Relaxed structures from a DFT study of a neutral Al atom on Si's site in clean Si(001)-2×1

They can include metastable forms and reference structures, such as a clean host or a free molecule. Learned potentials proposed many of the starting structures, and made any amorphous part.

A slab (AlH32Si223, net moment 1 μB), relaxed in r2SCAN+rVV10 with the first 64 atoms held:
256
Lattice="15.3748 0 0 0 15.3748 0 0 0 32.5" pbc="T T F"
H 1.133 1.922 6
H 2.711 1.922 6
H 4.977 1.922 6
H 6.554 1.922 6
H 8.82 1.922 6
H 10.398 1.922 6
H 12.664 1.922 6
H 14.242 1.922 6
H 1.133 5.766 6
H 2.711 5.766 6
H 4.977 5.766 6
H 6.554 5.766 6
H 8.82 5.766 6
H 10.398 5.766 6
H 12.664 5.766 6
H 14.242 5.766 6
H 1.133 9.609 6
H 2.711 9.609 6
H 4.977 9.609 6
H 6.554 9.609 6
H 8.82 9.609 6
H 10.398 9.609 6
H 12.664 9.609 6
H 14.242 9.609 6
H 1.133 13.453 6
H 2.711 13.453 6
H 4.977 13.453 6
H 6.554 13.453 6
H 8.82 13.453 6
H 10.398 13.453 6
H 12.664 13.453 6
H 14.242 13.453 6
Si 0 1.922 6.968
Si 3.844 1.922 6.968
Si 7.687 1.922 6.968
Si 11.531 1.922 6.968
Si 0 5.766 6.968
Si 3.844 5.766 6.968
Si 7.687 5.766 6.968
Si 11.531 5.766 6.968
Si 0 9.609 6.968
Si 3.844 9.609 6.968
Si 7.687 9.609 6.968
Si 11.531 9.609 6.968
Si 0 13.453 6.968
Si 3.844 13.453 6.968
Si 7.687 13.453 6.968
Si 11.531 13.453 6.968
Si 0 0 8.327
Si 3.844 0 8.327
Si 7.687 0 8.327
Si 11.531 0 8.327
Si 0 3.844 8.327
Si 3.844 3.844 8.327
Si 7.687 3.844 8.327
Si 11.531 3.844 8.327
Si 0 7.687 8.327
Si 3.844 7.687 8.327
Si 7.687 7.687 8.327
Si 11.531 7.687 8.327
Si 0 11.531 8.327
Si 3.844 11.531 8.327
Si 7.687 11.531 8.327
Si 11.531 11.531 8.327
Si 1.922 0 9.681
Si 5.766 0 9.688
Si 9.609 0 9.681
Si 13.453 0 9.688
Si 1.922 3.844 9.681
Si 5.766 3.844 9.688
Si 9.609 3.844 9.68
Si 13.452 3.844 9.688
Si 1.922 7.687 9.68
Si 5.766 7.687 9.688
Si 9.61 7.687 9.68
Si 13.453 7.687 9.688
Si 1.922 11.531 9.681
Si 5.766 11.531 9.688
Si 9.609 11.531 9.68
Si 13.452 11.531 9.688
Si 1.922 1.922 11.037
Si 5.767 1.923 11.049
Si 9.609 1.922 11.035
Si 13.452 1.923 11.049
Si 1.922 5.766 11.036
Si 5.766 5.766 11.049
Si 9.609 5.766 11.035
Si 13.452 5.766 11.049
Si 1.922 9.609 11.036
Si 5.766 9.609 11.049
Si 9.609 9.609 11.035
Si 13.452 9.609 11.049
Si 1.922 13.453 11.037
Si 5.767 13.452 11.049
Si 9.609 13.452 11.035
Si 13.452 13.452 11.049
Si 0.006 1.923 12.401
Si 3.838 1.923 12.401
Si 7.696 1.922 12.402
Si 11.522 1.923 12.401
Si 0.008 5.766 12.401
Si 3.837 5.766 12.401
Si 7.696 5.766 12.402
Si 11.522 5.766 12.401
Si 0.007 9.608 12.4
Si 3.837 9.609 12.401
Si 7.696 9.608 12.402
Si 11.522 9.609 12.401
Si 0.006 13.451 12.401
Si 3.838 13.452 12.401
Si 7.696 13.452 12.402
Si 11.522 13.452 12.401
Si 0.004 0 13.757
Si 3.833 0 13.758
Si 7.698 0 13.759
Si 11.513 0 13.758
Si 0.015 3.846 13.76
Si 3.837 3.845 13.761
Si 7.705 3.845 13.76
Si 11.521 3.845 13.761
Si 0.007 7.687 13.761
Si 3.83 7.688 13.761
Si 7.697 7.687 13.762
Si 11.513 7.688 13.76
Si 0.015 11.528 13.76
Si 3.837 11.53 13.761
Si 7.705 11.529 13.761
Si 11.521 11.53 13.761
Si 1.917 0 15.133
Si 5.766 0 15.095
Si 9.605 0 15.145
Si 13.443 0 15.093
Si 1.927 3.846 15.143
Si 5.773 3.846 15.094
Si 9.613 3.846 15.148
Si 13.456 3.847 15.094
Si 1.918 7.688 15.143
Si 5.763 7.687 15.096
Si 9.605 7.687 15.149
Si 13.445 7.687 15.094
Si 1.927 11.529 15.143
Si 5.773 11.529 15.094
Si 9.613 11.529 15.148
Si 13.456 11.528 15.094
Si 5.771 1.924 16.442
Si 13.449 1.924 16.439
Si 5.769 5.766 16.446
Si 13.447 5.769 16.445
Si 5.769 9.609 16.446
Si 13.446 9.606 16.445
Si 5.771 13.45 16.441
Si 13.449 13.451 16.439
Si 1.922 1.918 16.503
Si 9.61 1.922 16.515
Si 1.924 5.768 16.515
Si 9.607 5.767 16.522
Si 1.923 9.607 16.514
Si 9.607 9.608 16.522
Si 1.921 13.457 16.503
Si 9.609 13.453 16.515
Si 3.879 1.918 17.824
Si 7.654 1.927 17.843
Si 11.568 1.926 17.839
Si 15.338 1.917 17.825
Si 3.884 5.767 17.838
Si 7.65 5.769 17.848
Si 11.565 5.769 17.848
Si 15.335 5.767 17.832
Si 3.884 9.607 17.839
Si 7.65 9.606 17.848
Si 11.565 9.604 17.849
Si 15.335 9.609 17.832
Si 7.654 13.448 17.842
Si 11.568 13.447 17.839
Si 3.879 13.457 17.824
Si 15.338 13.459 17.825
Si 3.927 0 19.185
Si 7.655 0 19.195
Si 11.619 -0.001 19.188
Si 15.344 0.001 19.192
Si 3.872 3.835 19.182
Si 7.613 3.848 19.209
Si 11.557 3.846 19.207
Si 15.297 3.837 19.179
Si 3.934 7.687 19.203
Si 7.655 7.687 19.215
Si 11.597 7.687 19.218
Si 15.341 7.688 19.193
Si 3.871 11.54 19.182
Si 7.613 11.527 19.209
Si 11.557 11.527 19.206
Si 15.296 11.539 19.179
Si 1.956 0.002 20.427
Si 9.647 -0.001 20.421
Si 1.89 3.842 20.423
Si 1.952 7.689 20.429
Si 1.889 11.537 20.423
Si 9.583 3.863 20.468
Si 9.628 7.686 20.48
Si 9.583 11.51 20.468
Si 5.792 0 20.663
Si 13.486 0 20.666
Si 5.723 3.833 20.654
Si 13.434 3.831 20.652
Si 5.799 7.688 20.691
Si 13.483 7.688 20.669
Si 5.722 11.541 20.654
Si 13.434 11.543 20.652
Si 1.924 1.924 21.76
Si 9.617 1.913 21.763
Si 1.918 5.764 21.756
Si 9.564 5.775 21.835
Si 1.918 9.615 21.755
Si 9.564 9.597 21.835
Si 1.923 13.456 21.762
Si 9.617 13.458 21.763
Si 13.479 5.747 22.048
Si 13.479 9.627 22.047
Si 5.762 1.917 22.066
Si 13.457 1.92 22.069
Si 5.755 5.735 22.065
Si 5.756 9.64 22.065
Si 5.762 13.457 22.066
Si 13.457 13.454 22.07
Si 3.733 1.814 23.31
Si 11.427 1.804 23.311
Si 0.114 2.026 23.307
Si 7.8 1.996 23.3
Si 0.117 5.649 23.309
Si 11.472 5.814 23.306
Si 3.727 5.863 23.296
Si 3.727 9.511 23.297
Si 11.471 9.563 23.305
Si 0.118 9.722 23.307
Si 0.112 13.344 23.309
Si 7.8 13.378 23.3
Si 3.732 13.561 23.31
Si 11.426 13.572 23.312
Si 7.736 5.594 23.352
Si 7.736 9.781 23.353
Si 8.699 0 24.033
Si 2.843 3.84 24.046
Si 10.515 3.815 24.046
Si 0.99 7.685 24.039
Si 2.843 11.534 24.046
Si 10.515 11.562 24.047
Si 0.996 15.372 24.045
Al 8.458 7.687 24.263
Si 10.899 7.688 24.579
Si 3.214 7.687 24.744
Si 3.216 0 24.767
Si 10.92 0.001 24.787
Si 0.623 3.837 24.773
Si 8.304 3.781 24.765
Si 0.623 11.533 24.772
Si 8.303 11.594 24.766

A slab (AlH32Si223, net moment 1 μB), relaxed in r2SCAN+rVV10 with the first 64 atoms held:
256
Lattice="15.3748 0 0 0 15.3748 0 0 0 32.5" pbc="T T F"
H 1.133 1.922 6
H 2.711 1.922 6
H 4.977 1.922 6
H 6.554 1.922 6
H 8.82 1.922 6
H 10.398 1.922 6
H 12.664 1.922 6
H 14.242 1.922 6
H 1.133 5.766 6
H 2.711 5.766 6
H 4.977 5.766 6
H 6.554 5.766 6
H 8.82 5.766 6
H 10.398 5.766 6
H 12.664 5.766 6
H 14.242 5.766 6
H 1.133 9.609 6
H 2.711 9.609 6
H 4.977 9.609 6
H 6.554 9.609 6
H 8.82 9.609 6
H 10.398 9.609 6
H 12.664 9.609 6
H 14.242 9.609 6
H 1.133 13.453 6
H 2.711 13.453 6
H 4.977 13.453 6
H 6.554 13.453 6
H 8.82 13.453 6
H 10.398 13.453 6
H 12.664 13.453 6
H 14.242 13.453 6
Si 0 1.922 6.968
Si 3.844 1.922 6.968
Si 7.687 1.922 6.968
Si 11.531 1.922 6.968
Si 0 5.766 6.968
Si 3.844 5.766 6.968
Si 7.687 5.766 6.968
Si 11.531 5.766 6.968
Si 0 9.609 6.968
Si 3.844 9.609 6.968
Si 7.687 9.609 6.968
Si 11.531 9.609 6.968
Si 0 13.453 6.968
Si 3.844 13.453 6.968
Si 7.687 13.453 6.968
Si 11.531 13.453 6.968
Si 0 0 8.327
Si 3.844 0 8.327
Si 7.687 0 8.327
Si 11.531 0 8.327
Si 0 3.844 8.327
Si 3.844 3.844 8.327
Si 7.687 3.844 8.327
Si 11.531 3.844 8.327
Si 0 7.687 8.327
Si 3.844 7.687 8.327
Si 7.687 7.687 8.327
Si 11.531 7.687 8.327
Si 0 11.531 8.327
Si 3.844 11.531 8.327
Si 7.687 11.531 8.327
Si 11.531 11.531 8.327
Si 1.922 0 9.681
Si 5.766 0 9.688
Si 9.609 0 9.68
Si 13.453 0 9.688
Si 1.922 3.844 9.681
Si 5.766 3.844 9.688
Si 9.61 3.844 9.68
Si 13.453 3.844 9.688
Si 1.921 7.687 9.681
Si 5.766 7.687 9.688
Si 9.609 7.687 9.68
Si 13.453 7.687 9.688
Si 1.922 11.531 9.681
Si 5.766 11.531 9.688
Si 9.61 11.531 9.68
Si 13.453 11.53 9.688
Si 1.922 1.922 11.038
Si 5.767 1.922 11.049
Si 9.609 1.922 11.035
Si 13.452 1.923 11.049
Si 1.922 5.766 11.037
Si 5.766 5.766 11.049
Si 9.609 5.766 11.036
Si 13.452 5.766 11.05
Si 1.922 9.609 11.037
Si 5.766 9.609 11.049
Si 9.609 9.609 11.035
Si 13.452 9.609 11.05
Si 1.922 13.453 11.038
Si 5.767 13.452 11.048
Si 9.609 13.452 11.035
Si 13.452 13.452 11.048
Si 0.005 1.923 12.401
Si 3.838 1.923 12.401
Si 7.696 1.923 12.401
Si 11.522 1.923 12.401
Si 0.007 5.765 12.402
Si 3.837 5.767 12.401
Si 7.696 5.765 12.401
Si 11.522 5.767 12.402
Si 0.007 9.609 12.402
Si 3.837 9.609 12.401
Si 7.696 9.609 12.402
Si 11.522 9.609 12.402
Si 0.005 13.451 12.401
Si 3.838 13.453 12.401
Si 7.696 13.451 12.401
Si 11.522 13.453 12.401
Si 0.008 0 13.758
Si 3.839 0 13.759
Si 7.705 0 13.757
Si 11.52 0 13.759
Si 0.007 3.844 13.762
Si 3.83 3.845 13.76
Si 7.697 3.844 13.761
Si 11.513 3.845 13.76
Si 0.015 7.687 13.761
Si 3.838 7.688 13.762
Si 7.706 7.687 13.761
Si 11.522 7.688 13.762
Si 0.007 11.53 13.762
Si 3.83 11.53 13.759
Si 7.697 11.53 13.761
Si 11.513 11.531 13.76
Si 1.923 0 15.132
Si 5.776 0 15.093
Si 9.612 0 15.145
Si 13.45 0 15.097
Si 1.919 3.844 15.142
Si 5.763 3.846 15.095
Si 9.605 3.845 15.148
Si 13.445 3.845 15.094
Si 1.927 7.687 15.143
Si 5.775 7.687 15.095
Si 9.614 7.687 15.149
Si 13.456 7.687 15.096
Si 1.919 11.53 15.142
Si 5.763 11.529 15.095
Si 9.605 11.53 15.148
Si 13.445 11.53 15.094
Si 5.77 1.923 16.441
Si 13.444 1.925 16.444
Si 5.773 5.767 16.446
Si 13.45 5.765 16.445
Si 5.773 9.608 16.446
Si 13.45 9.61 16.445
Si 5.77 13.452 16.441
Si 13.444 13.451 16.444
Si 1.919 1.917 16.503
Si 9.607 1.921 16.516
Si 1.925 5.766 16.513
Si 9.612 5.766 16.521
Si 1.925 9.609 16.513
Si 9.612 9.608 16.521
Si 1.919 13.458 16.503
Si 9.607 13.453 16.516
Si 3.877 1.912 17.823
Si 7.652 1.926 17.842
Si 11.561 1.927 17.846
Si 15.336 1.92 17.826
Si 3.886 5.765 17.835
Si 7.655 5.767 17.848
Si 11.569 5.769 17.847
Si 15.339 5.765 17.832
Si 3.886 9.609 17.835
Si 7.655 9.608 17.848
Si 11.569 9.606 17.847
Si 15.339 9.61 17.832
Si 7.652 13.449 17.842
Si 11.561 13.448 17.846
Si 3.877 13.462 17.823
Si 15.336 13.455 17.826
Si 3.876 0 19.195
Si 7.601 0 19.194
Si 11.56 0 19.199
Si 15.292 0 19.185
Si 3.918 3.83 19.174
Si 7.662 3.846 19.21
Si 11.6 3.849 19.211
Si 15.343 3.838 19.184
Si 3.884 7.687 19.198
Si 7.623 7.688 19.212
Si 11.566 7.687 19.213
Si 15.295 7.688 19.188
Si 3.918 11.544 19.174
Si 7.662 11.53 19.21
Si 11.6 11.525 19.211
Si 15.343 11.537 19.185
Si 1.888 0 20.428
Si 9.571 0.001 20.431
Si 1.952 3.839 20.421
Si 1.894 7.688 20.427
Si 1.952 11.535 20.421
Si 9.636 3.864 20.479
Si 9.59 7.688 20.473
Si 9.636 11.512 20.479
Si 5.778 3.82 20.645
Si 5.778 11.555 20.645
Si 5.734 0 20.672
Si 13.427 0 20.662
Si 13.489 3.838 20.658
Si 5.746 7.687 20.672
Si 13.438 7.687 20.67
Si 13.489 11.537 20.658
Si 1.923 1.922 21.761
Si 9.61 1.915 21.78
Si 1.922 5.761 21.753
Si 9.636 5.787 21.837
Si 1.922 9.613 21.754
Si 9.635 9.589 21.837
Si 1.923 13.452 21.76
Si 9.61 13.461 21.779
Si 5.731 5.733 22.033
Si 5.73 9.641 22.034
Si 5.768 1.918 22.08
Si 13.46 1.918 22.063
Si 13.467 5.751 22.056
Si 13.467 9.624 22.057
Si 5.768 13.457 22.08
Si 13.46 13.457 22.063
Si 0.112 1.815 23.308
Si 7.797 1.773 23.334
Si 3.731 2.028 23.311
Si 11.436 2.015 23.313
Si 3.724 5.647 23.301
Si 7.718 5.699 23.31
Si 11.471 5.71 23.333
Si 0.116 5.866 23.297
Si 0.116 9.507 23.298
Si 3.724 9.73 23.302
Si 7.717 9.674 23.31
Si 11.471 9.665 23.333
Si 3.73 13.349 23.311
Si 11.435 13.361 23.313
Si 0.113 13.558 23.308
Si 7.797 13.601 23.333
Si 2.84 0.001 24.044
Si 0.997 3.841 24.044
Si 8.74 3.762 24.02
Si 2.861 7.688 24.028
Si 0.997 11.531 24.045
Si 8.739 11.611 24.02
Si 10.549 0.001 24.066
Al 8.699 7.687 24.254
Si 11.101 7.688 24.54
Si 10.947 3.848 24.74
Si 0.641 7.686 24.744
Si 10.947 11.528 24.739
Si 0.621 -0.001 24.766
Si 8.324 -0.001 24.813
Si 3.217 3.841 24.771
Si 3.218 11.536 24.772

A slab (AlH32Si223, net moment 1 μB), relaxed in r2SCAN+rVV10 with the first 64 atoms held:
256
Lattice="15.3748 0 0 0 15.3748 0 0 0 32.5" pbc="T T F"
H 1.133 1.922 6
H 2.711 1.922 6
H 4.977 1.922 6
H 6.554 1.922 6
H 8.82 1.922 6
H 10.398 1.922 6
H 12.664 1.922 6
H 14.242 1.922 6
H 1.133 5.766 6
H 2.711 5.766 6
H 4.977 5.766 6
H 6.554 5.766 6
H 8.82 5.766 6
H 10.398 5.766 6
H 12.664 5.766 6
H 14.242 5.766 6
H 1.133 9.609 6
H 2.711 9.609 6
H 4.977 9.609 6
H 6.554 9.609 6
H 8.82 9.609 6
H 10.398 9.609 6
H 12.664 9.609 6
H 14.242 9.609 6
H 1.133 13.453 6
H 2.711 13.453 6
H 4.977 13.453 6
H 6.554 13.453 6
H 8.82 13.453 6
H 10.398 13.453 6
H 12.664 13.453 6
H 14.242 13.453 6
Si 0 1.922 6.968
Si 3.844 1.922 6.968
Si 7.687 1.922 6.968
Si 11.531 1.922 6.968
Si 0 5.766 6.968
Si 3.844 5.766 6.968
Si 7.687 5.766 6.968
Si 11.531 5.766 6.968
Si 0 9.609 6.968
Si 3.844 9.609 6.968
Si 7.687 9.609 6.968
Si 11.531 9.609 6.968
Si 0 13.453 6.968
Si 3.844 13.453 6.968
Si 7.687 13.453 6.968
Si 11.531 13.453 6.968
Si 0 0 8.327
Si 3.844 0 8.327
Si 7.687 0 8.327
Si 11.531 0 8.327
Si 0 3.844 8.327
Si 3.844 3.844 8.327
Si 7.687 3.844 8.327
Si 11.531 3.844 8.327
Si 0 7.687 8.327
Si 3.844 7.687 8.327
Si 7.687 7.687 8.327
Si 11.531 7.687 8.327
Si 0 11.531 8.327
Si 3.844 11.531 8.327
Si 7.687 11.531 8.327
Si 11.531 11.531 8.327
Si 1.922 0 9.681
Si 5.766 0 9.688
Si 9.609 0 9.68
Si 13.453 0 9.688
Si 1.922 3.845 9.68
Si 5.766 3.844 9.687
Si 9.609 3.844 9.68
Si 13.452 3.844 9.687
Si 1.922 7.687 9.681
Si 5.766 7.687 9.688
Si 9.609 7.687 9.68
Si 13.453 7.687 9.688
Si 1.921 11.533 9.683
Si 5.766 11.531 9.688
Si 9.609 11.531 9.681
Si 13.452 11.531 9.688
Si 1.923 1.922 11.034
Si 5.767 1.922 11.048
Si 9.609 1.922 11.034
Si 13.452 1.922 11.048
Si 1.922 5.765 11.038
Si 5.766 5.765 11.05
Si 9.609 5.765 11.036
Si 13.452 5.765 11.05
Si 1.922 9.609 11.036
Si 5.767 9.609 11.049
Si 9.609 9.609 11.035
Si 13.452 9.609 11.049
Si 1.922 13.456 11.04
Si 5.767 13.453 11.05
Si 9.609 13.453 11.036
Si 13.451 13.453 11.049
Si 0.008 1.922 12.397
Si 3.838 1.923 12.399
Si 7.696 1.922 12.4
Si 11.522 1.924 12.4
Si 0.006 5.764 12.402
Si 3.837 5.764 12.402
Si 7.696 5.764 12.402
Si 11.522 5.765 12.402
Si 0.008 9.608 12.4
Si 3.837 9.608 12.4
Si 7.696 9.608 12.402
Si 11.522 9.61 12.401
Si 0.004 13.456 12.403
Si 3.84 13.454 12.404
Si 7.697 13.454 12.403
Si 11.521 13.455 12.402
Si 0.001 0.005 13.761
Si 3.834 0.004 13.76
Si 7.698 0.003 13.762
Si 11.511 0.004 13.76
Si 0.015 3.839 13.759
Si 3.837 3.841 13.761
Si 7.705 3.842 13.761
Si 11.52 3.844 13.762
Si 0.006 7.686 13.761
Si 3.83 7.687 13.759
Si 7.697 7.686 13.762
Si 11.512 7.687 13.76
Si 0.018 11.531 13.757
Si 3.839 11.529 13.761
Si 7.706 11.53 13.76
Si 11.521 11.532 13.76
Si 5.767 0.008 15.099
Si 9.604 0.007 15.15
Si 13.439 0.017 15.097
Si 1.926 3.835 15.142
Si 5.773 3.841 15.096
Si 13.456 3.844 15.093
Si 1.918 7.681 15.141
Si 5.762 7.685 15.095
Si 9.605 7.686 15.148
Si 13.444 7.689 15.094
Si 1.928 11.525 15.142
Si 5.775 11.527 15.095
Si 9.614 11.53 15.148
Si 13.459 11.537 15.088
Si 1.917 15.369 15.133
Si 9.612 3.844 15.15
Si 5.766 5.762 16.443
Si 13.451 5.764 16.439
Si 5.773 9.605 16.446
Si 13.451 9.616 16.436
Si 5.769 13.454 16.436
Si 13.459 13.464 16.429
Si 1.917 1.908 16.506
Si 5.775 1.928 16.456
Si 9.605 1.927 16.529
Si 13.429 1.936 16.462
Si 1.922 5.757 16.508
Si 9.606 5.765 16.521
Si 1.925 9.601 16.51
Si 9.61 9.608 16.52
Si 1.929 13.451 16.504
Si 9.611 13.456 16.512
Si 3.875 1.896 17.828
Si 15.331 1.912 17.828
Si 3.879 5.744 17.832
Si 7.646 5.764 17.845
Si 11.57 5.767 17.838
Si 15.337 5.761 17.828
Si 3.885 9.59 17.833
Si 7.655 9.599 17.85
Si 11.572 9.622 17.838
Si 15.336 9.606 17.827
Si 3.886 13.44 17.831
Si 7.649 13.456 17.833
Si 11.579 13.473 17.821
Si 15.345 13.459 17.822
Si 7.658 1.937 17.868
Si 11.544 1.955 17.879
Si 11.611 0.007 19.2
Si 3.859 3.81 19.18
Si 15.284 3.833 19.176
Si 7.602 3.867 19.237
Si 3.932 7.664 19.187
Si 7.66 7.675 19.216
Si 11.627 7.691 19.184
Si 15.347 7.683 19.186
Si 3.883 11.515 19.185
Si 7.61 11.535 19.19
Si 15.309 11.536 19.171
Si 11.576 11.56 19.182
Si 3.932 15.354 19.196
Si 7.654 15.371 19.203
Si 15.345 15.37 19.194
Si 11.514 3.891 19.258
Si 9.638 0.041 20.44
Si 1.875 3.823 20.42
Si 1.956 7.678 20.422
Si 9.668 7.722 20.429
Si 1.9 11.521 20.421
Si 9.592 11.61 20.416
Si 1.957 15.366 20.431
Si 9.533 3.985 20.556
Si 13.445 11.549 20.638
Si 5.698 3.809 20.662
Si 13.426 3.833 20.657
Si 5.787 7.636 20.675
Si 13.491 7.677 20.662
Si 5.738 11.502 20.66
Si 5.799 15.346 20.68
Si 13.486 15.37 20.668
Si 1.891 5.749 21.741
Si 9.622 9.672 21.69
Si 1.921 1.911 21.769
Si 9.604 1.976 21.755
Si 1.939 9.6 21.757
Si 1.928 13.439 21.756
Si 9.607 13.504 21.805
Si 9.605 5.963 21.965
Si 5.772 9.57 22.048
Si 13.51 9.625 22.02
Si 5.771 1.89 22.081
Si 13.456 1.917 22.064
Si 5.706 5.703 22.068
Si 13.503 5.743 22.061
Si 5.769 13.41 22.076
Si 13.464 13.446 22.071
Si 7.845 9.575 23.205
Si 11.471 9.615 23.205
Si 3.736 1.79 23.321
Si 11.415 1.83 23.278
Si 7.831 1.858 23.297
Si 0.107 2.019 23.315
Si 0.124 5.636 23.312
Si 3.682 5.839 23.269
Si 3.75 9.475 23.308
Si 0.133 9.715 23.303
Si 0.123 13.332 23.304
Si 3.733 13.53 23.306
Si 11.443 13.582 23.336
Si 11.535 5.779 23.357
Si 7.773 13.196 23.363
Al 7.594 5.355 23.598
Si 2.832 3.813 24.046
Si 8.533 7.486 24.038
Si 0.995 7.675 24.034
Si 2.856 11.499 24.044
Si 10.516 11.567 24.038
Si 8.708 15.197 24.012
Si 0.994 15.364 24.044
Si 10.502 3.805 24.093
Si 10.821 7.722 24.418
Si 3.213 7.651 24.744
Si 10.917 0.021 24.774
Si 0.616 3.825 24.782
Si 8.305 11.352 24.755
Si 0.635 11.521 24.772
Si 3.213 15.346 24.765
Si 8.373 3.504 24.939
